Relaxed structures: Fe3GaGe2

One point defect at a time was put into Fe3GaGe2: Fe vacancy; Ge vacancy; B interstitial. The perfect cell has 36 atoms. Its lattice was held, and the atoms relaxed.

Fe3GaGe2 (P6/mmm), spin-polarized, relaxed in r2SCAN:
{"group": "P6/mmm", "cell": {"a": 4.988, "c": 4.057}, "sites": [["Fe", "3f", 0, 0.5, 0], ["Ga", "1a", 0, 0, 0], ["Ge", "2d", "1/3", "2/3", 0.5]]}

A neutral Fe vacancy in Fe3GaGe2 (P6/mmm), 36-atom cell, spin-polarized, relaxed in r2SCAN:
{"group": "Cmmm", "cell": {"a": 8.64, "b": 14.964, "c": 8.115}, "sites": [["Fe", "2c", 0, 0.5, 0.5], ["Fe", "4e", 0.25, 0.25, 0], ["Fe", "4f", 0.25, 0.25, 0.5], ["Fe", "4i", 0, 0.1663, 0], ["Fe", "4j", 0, 0.1666, 0.5], ["Fe", "8p", 0.2486, 0.0828, 0], ["Fe", "8q", 0.2499, 0.0827, 0.5], ["Ga", "2a", 0, 0, 0], ["Ga", "2d", 0, 0, 0.5], ["Ga", "4i", 0, 0.3383, 0], ["Ga", "4j", 0, 0.333, 0.5], ["Ge", "8o", 0.1604, 0.5, 0.2441], ["Ge", "16r", 0.1685, 0.1658, 0.2493]]}

A neutral Fe vacancy in Fe3GaGe2 (P6/mmm), 36-atom cell, spin-polarized, relaxed in PBEsol:
{"group": "Cmmm", "cell": {"a": 8.557, "b": 14.821, "c": 7.876}, "sites": [["Fe", "2c", 0, 0.5, 0.5], ["Fe", "4e", 0.25, 0.25, 0], ["Fe", "4f", 0.25, 0.25, 0.5], ["Fe", "4i", 0, 0.1676, 0], ["Fe", "4j", 0, 0.1658, 0.5], ["Fe", "8p", 0.2498, 0.0822, 0], ["Fe", "8q", 0.2491, 0.0825, 0.5], ["Ga", "2a", 0, 0, 0], ["Ga", "2d", 0, 0, 0.5], ["Ga", "4i", 0, 0.3382, 0], ["Ga", "4j", 0, 0.3331, 0.5], ["Ge", "8o", 0.1615, 0.5, 0.2451], ["Ge", "16r", 0.1683, 0.1661, 0.2497]]}

A neutral Ge vacancy in Fe3GaGe2 (P6/mmm), 36-atom cell, spin-polarized, relaxed in r2SCAN:
{"group": "P-62m", "cell": {"a": 8.64, "c": 8.115}, "sites": [["Fe", "6i", 0, 0.8327, 0.2468], ["Fe", "12l", 0.1665, 0.6663, 0.2495], ["Ga", "6i", 0, 0.3326, 0.2434], ["Ge", "1b", 0, 0, 0.5], ["Ge", "2c", "1/3", "2/3", 0], ["Ge", "2d", "1/3", "2/3", 0.5], ["Ge", "3f", 0, 0.6775, 0], ["Ge", "3g", 0, 0.6662, 0.5]]}

A neutral Ge vacancy in Fe3GaGe2 (P6/mmm), 36-atom cell, spin-polarized, relaxed in PBEsol:
{"group": "P-62m", "cell": {"a": 8.557, "c": 7.876}, "sites": [["Fe", "6i", 0, 0.8359, 0.2511], ["Fe", "12l", 0.1661, 0.6663, 0.2488], ["Ga", "6i", 0, 0.3325, 0.2437], ["Ge", "1b", 0, 0, 0.5], ["Ge", "2c", "1/3", "2/3", 0], ["Ge", "2d", "1/3", "2/3", 0.5], ["Ge", "3f", 0, 0.6829, 0], ["Ge", "3g", 0, 0.6678, 0.5]]}

A neutral B interstitial in Fe3GaGe2 (P6/mmm), 36-atom cell, spin-polarized, relaxed in r2SCAN:
{"group": "Amm2", "cell": {"a": 8.115, "b": 8.64, "c": 14.964}, "sites": [["B", "2b", 0.5, 0, 0.2366], ["Fe", "4c", 0.2448, 0, 0.8352], ["Fe", "4c", 0.2493, 0, 0.5004], ["Fe", "4c", 0.2649, 0, 0.1708], ["Fe", "8f", 0.245, 0.2486, 0.5839], ["Fe", "8f", 0.2503, 0.2475, 0.7517], ["Fe", "8f", 0.2504, 0.249, 0.918], ["Ga", "4c", 0.236, 0, 0.6673], ["Ga", "4c", 0.2486, 0, 0.0024], ["Ga", "4c", 0.2836, 0, 0.3366], ["Ge", "4d", 0, 0.16, 0.1707], ["Ge", "4d", 0, 0.166, 0.4986], ["Ge", "4d", 0, 0.1706, 0.8356], ["Ge", "4e", 0.5, 0.1569, 0.8365], ["Ge", "4e", 0.5, 0.1654, 0.4975], ["Ge", "4e", 0.5, 0.2076, 0.1606]]}

A neutral B interstitial in Fe3GaGe2 (P6/mmm), 36-atom cell, spin-polarized, relaxed in PBEsol:
{"group": "Amm2", "cell": {"a": 7.876, "b": 8.557, "c": 14.821}, "sites": [["B", "2b", 0.5, 0, 0.2477], ["Fe", "4c", 0.2464, 0, 0.8346], ["Fe", "4c", 0.2489, 0, 0.5013], ["Fe", "4c", 0.2667, 0, 0.1704], ["Fe", "8f", 0.2451, 0.2489, 0.5836], ["Fe", "8f", 0.2498, 0.2474, 0.9179], ["Fe", "8f", 0.2505, 0.2475, 0.7513], ["Ga", "4c", 0.2399, 0, 0.6673], ["Ga", "4c", 0.2501, 0, 0.0027], ["Ga", "4c", 0.287, 0, 0.3384], ["Ge", "4d", 0, 0.159, 0.1704], ["Ge", "4d", 0, 0.1658, 0.4983], ["Ge", "4d", 0, 0.1714, 0.8343], ["Ge", "4e", 0.5, 0.1617, 0.8355], ["Ge", "4e", 0.5, 0.1646, 0.4968], ["Ge", "4e", 0.5, 0.1991, 0.1582]]}
